Relaxed structures from a DFT study of CrO2Cl2 adsorbed on hydroxylated α-Al2O3(0001), with 15.3 bridging OH per nm²

They can include metastable forms and reference structures, such as a clean host or a free molecule. Learned potentials proposed many of the starting structures, and made any amorphous part.

The free adsorbate (2 Cl, 1 Cr and 2 O atoms), relaxed in r2SCAN+rVV10:
5
pbc="F F F"
Cr -0.103 -0.03 -0.051
O -0.296 -1.145 -1.116
O -1.478 0.633 0.245
Cl 0.653 -0.884 1.722
Cl 1.223 1.426 -0.8

A slab (49 Al, 2 Cl, 1 Cr, 21 H and 86 O atoms), relaxed in r2SCAN+rVV10 with the first 35 atoms held:
159
Lattice="12.5758 0 0 -6.2879 10.891 0 0 0 28" pbc="T T F"
Al 0.001 0 5
Al 8.085 1.556 5
Al 3.594 3.112 5
Al -0.897 4.668 5
Al 7.187 6.224 5
Al 2.696 7.78 5
Al -1.796 9.335 5
O 11.002 0.59 5.137
O 1.299 1.069 5.137
O 3.871 1.453 5.137
O 6.511 2.146 5.137
O 9.383 2.625 5.137
O -0.621 3.009 5.137
O 2.019 3.702 5.137
O 4.892 4.181 5.137
O 7.464 4.565 5.137
O -2.472 5.258 5.137
O 0.401 5.737 5.137
O 2.972 6.121 5.137
O 5.612 6.814 5.137
O -4.091 7.293 5.137
O -1.519 7.677 5.137
O 1.121 8.369 5.137
O 3.994 8.848 5.137
O 6.565 9.233 5.137
O -3.37 9.925 5.137
O -0.498 10.404 5.137
O 2.074 10.789 5.137
Al 5.391 1.038 6.002
Al 0.899 2.594 6.002
Al 8.984 4.149 6.002
Al 4.492 5.705 6.002
Al 0.001 7.261 6.002
Al -4.49 8.817 6.002
Al 3.594 10.373 6.002
Al 2.695 0.519 6.281
Al 10.78 2.074 6.281
Al 6.289 3.631 6.282
Al 1.797 5.187 6.28
Al -2.694 6.743 6.281
Al 5.391 8.299 6.281
Al 0.899 9.854 6.282
O 4.276 0.066 7.28
O 6.789 0.559 7.278
O 9.598 0.933 7.279
O -0.216 1.621 7.28
O 2.298 2.115 7.277
O 5.107 2.489 7.279
O 7.869 3.177 7.28
O 10.382 3.671 7.277
O 0.615 4.046 7.278
O 3.377 4.732 7.28
O 5.891 5.227 7.278
O 8.7 5.6 7.278
O -1.114 6.289 7.28
O 1.399 6.783 7.278
O 4.208 7.156 7.279
O 6.97 7.845 7.28
O -3.091 8.338 7.278
O -0.284 8.712 7.28
O 2.479 9.4 7.28
O 4.992 9.894 7.278
O -4.775 10.268 7.278
Al -0.898 4.666 8.149
Al 8.086 1.555 8.152
Al 3.595 3.11 8.152
Al 7.188 6.222 8.152
Al 2.697 7.778 8.152
Al -1.796 9.335 8.152
Al -6.287 10.89 8.152
Al 5.388 1.038 8.613
Al 0.896 2.593 8.612
Al 8.98 4.15 8.613
Al 4.491 5.706 8.612
Al -0.003 7.263 8.611
Al -4.494 8.818 8.612
Al 3.591 10.374 8.613
O 8.36 0.12 9.464
O 11.186 0.478 9.467
O 1.113 0.965 9.465
O 3.869 1.676 9.463
O 6.695 2.033 9.468
O 9.197 2.519 9.465
O -0.625 3.232 9.459
O 2.205 3.589 9.465
O 4.706 4.076 9.466
O 7.461 4.788 9.462
O -2.286 5.149 9.466
O 0.215 5.632 9.467
O 2.971 6.343 9.462
O 5.796 6.701 9.467
O 8.297 7.187 9.462
O -1.522 7.897 9.466
O 1.305 8.257 9.469
O 3.807 8.743 9.466
O 6.564 9.457 9.463
O -3.186 9.815 9.465
O -0.684 10.299 9.465
Al 2.696 0.517 10.388
Al 10.78 2.073 10.392
Al 6.291 3.629 10.389
Al 1.802 5.183 10.387
Al -2.7 6.741 10.389
Al 5.393 8.297 10.388
Al 0.9 9.853 10.388
Al 12.553 0.021 10.723
Al 8.063 1.576 10.724
Al 3.574 3.131 10.723
Al -0.916 4.681 10.718
Al 7.166 6.243 10.725
Al 2.676 7.8 10.723
Al -1.82 9.354 10.723
O 6.937 0.443 11.61
O 9.603 1.099 11.57
O -0.426 1.541 11.626
O 2.448 2 11.61
O 5.114 2.654 11.568
O 7.663 3.099 11.627
O -2.051 3.56 11.597
H 8.416 3.713 11.646
O 0.626 4.206 11.556
O 3.173 4.652 11.627
O 6.041 5.111 11.611
O 8.709 5.771 11.565
O -1.304 6.212 11.628
O 1.552 6.664 11.604
H -0.556 6.835 11.627
O 4.216 7.321 11.567
O 6.763 7.766 11.625
O -2.955 8.226 11.593
H 7.519 8.378 11.646
O -0.278 8.879 11.564
O 2.271 9.319 11.631
O 5.14 9.778 11.609
O -4.769 10.437 11.568
O -2.22 10.875 11.629
H 4.822 0.599 11.651
H 0.323 2.16 11.652
H 3.926 5.267 11.651
H 3.024 9.934 11.655
H 7.329 0.159 12.439
H 2.84 1.716 12.439
H 6.434 4.83 12.44
H 1.934 6.373 12.435
H 5.533 9.495 12.438
H 9.778 1.357 12.475
H 5.283 2.911 12.474
H -1.694 3.323 12.456
H 0.794 4.4 12.478
H 8.879 6.006 12.479
H 4.387 7.571 12.474
H -2.654 7.969 12.467
H -0.122 9.137 12.472
H -4.606 10.696 12.474
O -0.998 4.58 14.19
O -2.708 6.51 14.22
Cl 0.229 7.362 14.516
Cr -1.349 5.979 14.784
Cl -1.579 5.733 16.871

A slab (49 Al, 2 Cl, 1 Cr, 21 H and 86 O atoms), relaxed in r2SCAN+rVV10 with the first 35 atoms held:
159
Lattice="12.5758 0 0 -6.2879 10.891 0 0 0 28" pbc="T T F"
Al 0.001 0 5
Al 8.085 1.556 5
Al 3.594 3.112 5
Al -0.897 4.668 5
Al 7.187 6.224 5
Al 2.696 7.78 5
Al -1.796 9.335 5
O 11.002 0.59 5.137
O 1.299 1.069 5.137
O 3.871 1.453 5.137
O 6.511 2.146 5.137
O 9.383 2.625 5.137
O -0.621 3.009 5.137
O 2.019 3.702 5.137
O 4.892 4.181 5.137
O 7.464 4.565 5.137
O -2.472 5.258 5.137
O 0.401 5.737 5.137
O 2.972 6.121 5.137
O 5.612 6.814 5.137
O -4.091 7.293 5.137
O -1.519 7.677 5.137
O 1.121 8.369 5.137
O 3.994 8.848 5.137
O 6.565 9.233 5.137
O -3.37 9.925 5.137
O -0.498 10.404 5.137
O 2.074 10.789 5.137
Al 5.391 1.038 6.002
Al 0.899 2.594 6.002
Al 8.984 4.149 6.002
Al 4.492 5.705 6.002
Al 0.001 7.261 6.002
Al -4.49 8.817 6.002
Al 3.594 10.373 6.002
Al 2.695 0.519 6.281
Al 10.78 2.075 6.282
Al 6.289 3.631 6.28
Al 1.797 5.188 6.281
Al -2.694 6.743 6.282
Al 5.39 8.299 6.282
Al 0.899 9.854 6.281
O 4.276 0.066 7.28
O 6.789 0.559 7.277
O 9.598 0.933 7.279
O -0.216 1.621 7.281
O 2.298 2.116 7.278
O 5.107 2.49 7.278
O 7.869 3.177 7.28
O 10.382 3.671 7.278
O 0.615 4.045 7.279
O 3.377 4.733 7.28
O 5.891 5.226 7.277
O 8.699 5.601 7.279
O -1.115 6.289 7.279
O 1.399 6.783 7.277
O 4.207 7.156 7.279
O 6.971 7.845 7.28
O -3.092 8.339 7.278
O -0.283 8.713 7.278
O 2.479 9.401 7.28
O 4.993 9.894 7.278
O -4.774 10.269 7.279
Al 3.594 3.111 8.149
Al 0.002 -0.001 8.153
Al 8.087 1.554 8.152
Al -0.897 4.667 8.152
Al 7.188 6.223 8.152
Al 2.695 7.779 8.153
Al -1.795 9.334 8.152
Al 5.389 1.038 8.612
Al 0.896 2.594 8.614
Al 8.982 4.15 8.613
Al 4.488 5.709 8.612
Al -0.002 7.262 8.612
Al -4.493 8.818 8.613
Al 3.592 10.372 8.614
O 8.361 0.121 9.464
O 11.187 0.478 9.468
O 1.113 0.964 9.466
O 3.867 1.677 9.46
O 6.697 2.034 9.465
O 9.198 2.52 9.466
O -0.622 3.232 9.464
O 2.204 3.592 9.47
O 4.706 4.078 9.466
O 7.462 4.788 9.463
O -2.288 5.145 9.467
O 0.212 5.63 9.461
O 2.966 6.34 9.462
O 5.8 6.702 9.463
O 8.3 7.188 9.466
O -1.521 7.901 9.463
O 1.305 8.26 9.464
O 3.807 8.741 9.465
O 6.564 9.456 9.464
O -3.186 9.814 9.468
O -0.684 10.301 9.466
Al 2.695 0.517 10.387
Al 10.782 2.074 10.39
Al 6.294 3.63 10.387
Al 1.791 5.187 10.39
Al -2.692 6.741 10.388
Al 5.392 8.297 10.39
Al 0.901 9.852 10.388
Al 12.554 0.02 10.726
Al 8.065 1.576 10.723
Al 3.577 3.125 10.718
Al -0.919 4.688 10.724
Al 7.166 6.245 10.723
Al 2.674 7.798 10.727
Al -1.819 9.356 10.723
O 4.22 7.32 11.546
O 6.94 0.445 11.611
H 4.822 0.602 11.645
O 9.605 1.101 11.569
O -0.422 1.542 11.629
O 2.446 2.003 11.605
O 5.122 2.649 11.551
O 7.662 3.098 11.627
O -2.044 3.556 11.611
O 0.623 4.217 11.571
O 3.188 4.654 11.627
O 6.036 5.113 11.605
H 3.936 5.278 11.627
O 8.706 5.767 11.567
O -1.321 6.211 11.625
O 1.536 6.671 11.587
H -0.566 6.824 11.642
O 6.763 7.764 11.628
O -2.943 8.224 11.61
O -0.278 8.882 11.569
O 2.271 9.32 11.629
O 5.136 9.78 11.604
O -4.767 10.436 11.568
O -2.22 10.88 11.627
H 0.33 2.159 11.653
H 8.414 3.715 11.653
H 7.515 8.38 11.655
H 3.029 9.928 11.653
H 7.338 0.158 12.436
H 2.824 1.723 12.442
H -1.651 3.276 12.441
H 6.402 4.84 12.449
H -2.55 7.938 12.438
H 5.494 9.489 12.444
H 9.773 1.357 12.475
H 5.307 2.849 12.467
H 0.777 4.482 12.479
H 8.874 6.018 12.475
H 1.811 6.42 12.472
H 4.414 7.433 12.475
H -0.112 9.141 12.475
H -4.598 10.684 12.476
O 4.238 5.873 14.149
O 1.776 5.141 14.214
Cl 3.828 2.869 14.638
Cr 3.209 4.897 14.793
Cl 3.142 5.328 16.862

A slab (49 Al, 2 Cl, 1 Cr, 21 H and 86 O atoms), relaxed in r2SCAN+rVV10 with the first 35 atoms held:
159
Lattice="12.5758 0 0 -6.2879 10.891 0 0 0 28" pbc="T T F"
Al 0.001 0 5
Al 8.085 1.556 5
Al 3.594 3.112 5
Al -0.897 4.668 5
Al 7.187 6.224 5
Al 2.696 7.78 5
Al -1.796 9.335 5
O 11.002 0.59 5.137
O 1.299 1.069 5.137
O 3.871 1.453 5.137
O 6.511 2.146 5.137
O 9.383 2.625 5.137
O -0.621 3.009 5.137
O 2.019 3.702 5.137
O 4.892 4.181 5.137
O 7.464 4.565 5.137
O -2.472 5.258 5.137
O 0.401 5.737 5.137
O 2.972 6.121 5.137
O 5.612 6.814 5.137
O -4.091 7.293 5.137
O -1.519 7.677 5.137
O 1.121 8.369 5.137
O 3.994 8.848 5.137
O 6.565 9.233 5.137
O -3.37 9.925 5.137
O -0.498 10.404 5.137
O 2.074 10.789 5.137
Al 5.391 1.038 6.002
Al 0.899 2.594 6.002
Al 8.984 4.149 6.002
Al 4.492 5.705 6.002
Al 0.001 7.261 6.002
Al -4.49 8.817 6.002
Al 3.594 10.373 6.002
Al 2.696 0.52 6.281
Al 10.78 2.075 6.281
Al 6.289 3.631 6.282
Al 1.798 5.187 6.281
Al -2.694 6.742 6.281
Al 5.39 8.298 6.282
Al 0.899 9.854 6.28
O 4.275 0.065 7.281
O 6.788 0.559 7.278
O 9.597 0.933 7.279
O -0.216 1.621 7.28
O 2.298 2.115 7.277
O 5.106 2.488 7.279
O 7.869 3.177 7.28
O 10.382 3.671 7.278
O 0.615 4.045 7.279
O 3.377 4.733 7.28
O 5.891 5.227 7.279
O 8.7 5.601 7.279
O -1.114 6.289 7.28
O 1.399 6.782 7.278
O 4.209 7.156 7.279
O 6.971 7.845 7.281
O -3.092 8.339 7.279
O -0.283 8.712 7.278
O 2.479 9.4 7.28
O 4.993 9.894 7.278
O -4.774 10.268 7.28
Al -1.794 9.335 8.149
Al 0.001 -0.001 8.15
Al 8.085 1.555 8.153
Al 3.594 3.111 8.151
Al -0.897 4.666 8.152
Al 7.188 6.222 8.153
Al 2.697 7.778 8.152
Al 5.387 1.04 8.612
Al 0.896 2.595 8.612
Al 8.979 4.149 8.612
Al 4.49 5.706 8.613
Al 0 7.261 8.611
Al -4.494 8.818 8.613
Al 3.59 10.373 8.612
O 8.359 0.121 9.463
O 11.185 0.478 9.466
O 1.111 0.965 9.464
O 3.867 1.672 9.464
O 6.695 2.036 9.464
O 9.197 2.52 9.467
O -0.623 3.232 9.463
O 2.204 3.591 9.465
O 4.705 4.074 9.465
O 7.462 4.789 9.465
O -2.288 5.144 9.467
O 0.214 5.632 9.466
O 2.971 6.344 9.463
O 5.797 6.702 9.469
O 8.299 7.188 9.467
O -1.522 7.898 9.46
O 1.306 8.257 9.466
O 3.808 8.744 9.466
O 6.564 9.456 9.464
O -3.187 9.814 9.475
O -0.686 10.298 9.464
Al 2.692 0.52 10.39
Al 10.78 2.073 10.388
Al 6.289 3.629 10.392
Al 1.799 5.186 10.388
Al -2.694 6.737 10.384
Al 5.391 8.297 10.39
Al 0.902 9.852 10.391
Al 12.552 0.02 10.719
Al 8.063 1.575 10.724
Al 3.571 3.132 10.722
Al -0.919 4.687 10.723
Al 7.164 6.243 10.726
Al 2.674 7.801 10.723
Al -1.811 9.346 10.717
O 6.925 0.447 11.592
H 4.838 0.601 11.636
O 9.604 1.098 11.566
O -0.422 1.541 11.627
O 2.444 2 11.603
H 0.33 2.157 11.646
O 5.113 2.654 11.559
O 7.662 3.096 11.63
O -2.045 3.555 11.61
O 0.622 4.211 11.567
O 3.169 4.652 11.627
O 6.037 5.112 11.608
O 8.707 5.768 11.568
O -1.32 6.21 11.626
O 1.548 6.668 11.607
H -0.566 6.825 11.647
O 4.215 7.324 11.569
O 6.765 7.766 11.632
O -2.936 8.221 11.611
O -0.272 8.872 11.561
O 2.27 9.321 11.626
O 5.143 9.779 11.61
O -4.77 10.441 11.57
O -2.204 10.873 11.632
H 8.415 3.71 11.654
H 3.924 5.265 11.653
H 7.517 8.382 11.655
H 3.018 9.942 11.655
H -1.655 3.27 12.439
H 6.411 4.823 12.443
H 1.934 6.388 12.44
H -2.535 7.924 12.431
H 5.536 9.497 12.439
H 7.234 0.181 12.46
H 9.771 1.34 12.476
H 2.813 1.768 12.46
H 5.264 2.853 12.482
H 0.793 4.463 12.474
H 8.877 6.019 12.475
H 4.378 7.582 12.475
H -0.099 9.114 12.472
H -4.637 10.729 12.473
O 4.03 1.409 14.187
O -0.621 10.316 14.158
Cl -3.567 9.54 14.543
Cr -1.945 10.882 14.762
Cl 4.648 0.206 16.843

A slab (49 Al, 2 Cl, 1 Cr, 21 H and 86 O atoms), relaxed in r2SCAN+rVV10 with the first 35 atoms held:
159
Lattice="12.5758 0 0 -6.2879 10.891 0 0 0 28" pbc="T T F"
Al 0.001 0 5
Al 8.085 1.556 5
Al 3.594 3.112 5
Al -0.897 4.668 5
Al 7.187 6.224 5
Al 2.696 7.78 5
Al -1.796 9.335 5
O 11.002 0.59 5.137
O 1.299 1.069 5.137
O 3.871 1.453 5.137
O 6.511 2.146 5.137
O 9.383 2.625 5.137
O -0.621 3.009 5.137
O 2.019 3.702 5.137
O 4.892 4.181 5.137
O 7.464 4.565 5.137
O -2.472 5.258 5.137
O 0.401 5.737 5.137
O 2.972 6.121 5.137
O 5.612 6.814 5.137
O -4.091 7.293 5.137
O -1.519 7.677 5.137
O 1.121 8.369 5.137
O 3.994 8.848 5.137
O 6.565 9.233 5.137
O -3.37 9.925 5.137
O -0.498 10.404 5.137
O 2.074 10.789 5.137
Al 5.391 1.038 6.002
Al 0.899 2.594 6.002
Al 8.984 4.149 6.002
Al 4.492 5.705 6.002
Al 0.001 7.261 6.002
Al -4.49 8.817 6.002
Al 3.594 10.373 6.002
Al 2.696 0.519 6.281
Al 10.78 2.075 6.281
Al 6.289 3.631 6.281
Al 1.797 5.187 6.281
Al -2.694 6.742 6.281
Al 5.391 8.299 6.282
Al 0.899 9.854 6.281
O 4.276 0.066 7.28
O 6.789 0.559 7.277
O 9.598 0.933 7.279
O -0.216 1.622 7.28
O 2.297 2.115 7.277
O 5.106 2.489 7.279
O 7.869 3.178 7.28
O 10.382 3.671 7.278
O 0.615 4.045 7.279
O 3.377 4.733 7.28
O 5.891 5.227 7.278
O 8.7 5.601 7.279
O -1.114 6.289 7.28
O 1.399 6.783 7.278
O 4.208 7.157 7.279
O 6.971 7.845 7.28
O -3.092 8.339 7.278
O -0.283 8.713 7.279
O 2.479 9.401 7.28
O 4.992 9.895 7.278
O -4.774 10.268 7.279
Al 0.002 -0.001 8.151
Al 8.086 1.555 8.152
Al 3.594 3.111 8.152
Al -0.897 4.667 8.152
Al 7.188 6.222 8.153
Al 2.697 7.778 8.152
Al -1.795 9.335 8.15
Al 5.387 1.04 8.612
Al 0.896 2.595 8.612
Al 8.981 4.15 8.613
Al 4.489 5.706 8.613
Al -0.002 7.262 8.612
Al -4.494 8.818 8.613
Al 3.591 10.374 8.612
O 8.36 0.121 9.464
O 11.185 0.478 9.468
O 1.111 0.964 9.463
O 3.866 1.674 9.462
O 6.697 2.034 9.464
O 9.198 2.52 9.466
O -0.622 3.233 9.464
O 2.204 3.591 9.465
O 4.705 4.074 9.465
O 7.462 4.789 9.464
O -2.288 5.146 9.468
O 0.214 5.633 9.467
O 2.971 6.344 9.464
O 5.796 6.701 9.468
O 8.298 7.188 9.467
O -1.523 7.9 9.461
O 1.307 8.257 9.465
O 3.808 8.744 9.466
O 6.562 9.455 9.462
O -3.185 9.814 9.468
O -0.685 10.301 9.466
Al 2.693 0.518 10.386
Al 10.781 2.074 10.389
Al 6.29 3.63 10.388
Al 1.799 5.185 10.388
Al -2.694 6.741 10.387
Al 5.391 8.297 10.388
Al 0.901 9.852 10.387
Al 12.554 0.02 10.722
Al 8.063 1.577 10.723
Al 3.573 3.132 10.724
Al -0.92 4.688 10.724
Al 7.164 6.243 10.725
Al 2.674 7.8 10.723
Al -1.816 9.352 10.72
O 6.934 0.445 11.606
H 4.824 0.602 11.65
O 9.604 1.099 11.568
O -0.421 1.542 11.629
O 2.438 2.002 11.594
H 0.333 2.155 11.646
O 5.116 2.653 11.554
O 7.66 3.097 11.628
O -2.044 3.555 11.611
O 0.621 4.213 11.569
O 3.169 4.652 11.628
O 6.035 5.112 11.605
O 8.706 5.768 11.568
O -1.321 6.211 11.629
O 1.549 6.668 11.611
H -0.567 6.826 11.646
O 4.215 7.324 11.568
O 6.764 7.765 11.629
O -2.943 8.225 11.609
H 7.517 8.381 11.649
O -0.271 8.874 11.552
O 2.272 9.322 11.628
O 5.142 9.779 11.611
O -4.767 10.433 11.561
O -2.216 10.874 11.636
H 8.412 3.713 11.654
H 3.926 5.263 11.653
H 3.023 9.938 11.652
H 7.307 0.169 12.446
H -1.651 3.271 12.439
H 6.403 4.823 12.443
H 1.945 6.383 12.437
H -2.551 7.942 12.439
H 5.537 9.495 12.438
H 9.768 1.354 12.475
H 2.771 1.742 12.455
H 5.313 2.812 12.476
H 0.788 4.472 12.475
H 8.873 6.02 12.476
H 4.382 7.58 12.474
H -0.099 9.098 12.466
H -4.598 10.681 12.47
O 5.203 1.181 14.158
Cl -1.401 9.096 14.713
Cl 2.279 0.592 14.753
Cr 4.352 0.229 15.05
O 4.654 0.538 16.543
